Relaxed structures from a DFT study of S at the Σ3 (112)[1-10] symmetric tilt grain boundary in fcc Rh

They can include metastable forms and reference structures, such as a clean host or a free molecule. Learned potentials proposed many of the starting structures, and made any amorphous part.

A bicrystal and its third vector (Rh128S), relaxed in r2SCAN:
129
Lattice="5.3749 6.5829 -0.004 -5.3749 6.5829 -0.004 0 -0.0154 25.3908" pbc="T T T"
Rh 0.671 1.596 0.536
Rh -2.016 8.175 0.535
Rh 0.671 8.174 0.535
Rh 3.358 8.175 0.535
Rh -3.36 6.046 1.346
Rh -0.672 6.043 1.348
Rh 2.015 6.043 1.344
Rh 4.703 6.046 1.346
Rh -2.017 3.822 1.976
Rh 0.671 3.823 1.977
Rh -2.016 10.405 1.972
Rh 0.671 10.405 1.969
Rh -0.673 1.655 2.821
Rh -3.36 8.238 2.813
Rh -0.672 8.237 2.818
Rh 2.015 8.237 2.818
Rh -4.704 6.034 3.641
Rh -2.016 6.033 3.644
Rh 0.671 6.033 3.644
Rh 3.359 6.033 3.644
Rh -0.673 3.843 4.343
Rh 2.016 3.843 4.34
Rh -0.672 10.424 4.335
Rh 2.014 10.424 4.335
Rh 0.671 1.656 5.156
Rh -2.017 8.238 5.156
Rh 0.671 8.239 5.152
Rh 3.359 8.238 5.156
Rh -3.369 6.04 5.941
Rh 2.02 6.046 5.948
Rh 4.711 6.04 5.941
Rh -0.678 6.046 5.952
Rh -2.019 3.842 6.672
Rh 0.671 3.84 6.667
Rh -2.014 10.425 6.668
Rh 0.671 10.426 6.669
Rh -0.67 1.648 7.488
Rh -3.362 8.231 7.48
Rh -0.673 8.236 7.484
Rh 2.015 8.236 7.484
Rh 0.671 6.048 8.238
Rh -4.704 6.045 8.285
Rh -2.024 6.052 8.257
Rh 3.366 6.052 8.257
Rh -0.674 3.851 8.986
Rh 2.016 3.851 8.982
Rh -0.673 10.443 8.989
Rh 2.015 10.443 8.989
Rh 0.671 1.626 9.833
Rh -2.037 8.237 9.812
Rh 3.38 8.237 9.812
Rh 0.671 8.275 9.8
Rh -0.734 6.017 10.585
Rh 2.076 6.017 10.581
Rh -3.365 6.054 10.679
Rh 4.707 6.054 10.679
Rh -2.049 3.817 11.293
Rh 0.671 3.767 11.294
Rh -1.984 10.4 11.289
Rh 0.671 10.454 11.303
Rh -0.677 1.684 12.159
S 0.671 6.399 12.24
Rh -3.355 8.267 12.151
Rh -0.696 8.344 12.207
Rh 2.038 8.344 12.207
Rh -0.671 11.531 13.246
Rh -3.362 4.948 13.25
Rh -0.727 4.885 13.265
Rh 2.069 4.885 13.261
Rh -4.704 7.102 14.055
Rh -2.046 7.109 14.104
Rh 3.389 7.109 14.104
Rh 0.671 7.218 14.259
Rh -0.659 2.72 14.744
Rh 2.001 2.72 14.74
Rh -0.699 9.35 14.746
Rh 2.041 9.35 14.746
Rh -2.015 4.912 15.579
Rh 0.671 4.889 15.621
Rh 3.357 4.912 15.579
Rh 0.671 11.503 15.56
Rh -3.365 7.106 16.399
Rh -0.695 7.101 16.44
Rh 2.037 7.101 16.44
Rh 4.707 7.106 16.403
Rh -2.012 2.722 17.112
Rh 0.671 2.711 17.114
Rh -2.02 9.305 17.108
Rh 0.671 9.307 17.101
Rh -3.363 4.906 17.915
Rh -0.677 4.905 17.926
Rh 2.02 4.905 17.922
Rh -0.669 11.489 17.911
Rh -4.704 7.096 18.719
Rh -2.026 7.101 18.734
Rh 0.671 7.101 18.729
Rh 3.368 7.101 18.734
Rh -0.671 2.718 19.441
Rh 2.014 2.718 19.437
Rh -0.673 9.303 19.43
Rh 2.015 9.303 19.43
Rh -2.019 4.911 20.245
Rh 0.671 4.912 20.24
Rh 3.362 4.911 20.245
Rh 0.671 11.494 20.242
Rh -3.362 7.097 21.059
Rh -0.674 7.099 21.054
Rh 2.017 7.099 21.054
Rh 4.705 7.097 21.063
Rh -2.018 2.704 21.748
Rh 0.671 2.704 21.747
Rh -2.015 9.287 21.744
Rh 0.671 9.286 21.742
Rh -3.36 4.907 22.58
Rh -0.673 4.908 22.576
Rh 2.015 4.908 22.572
Rh -0.673 11.49 22.576
Rh -4.704 7.076 23.423
Rh -2.017 7.077 23.421
Rh 0.671 7.077 23.418
Rh 3.36 7.077 23.421
Rh -0.674 2.718 24.046
Rh 2.016 2.718 24.042
Rh -0.672 9.299 24.042
Rh 2.014 9.299 24.042
Rh -2.016 4.845 24.86
Rh 0.671 4.846 24.856
Rh 3.359 4.845 24.86
Rh 0.671 11.427 24.857
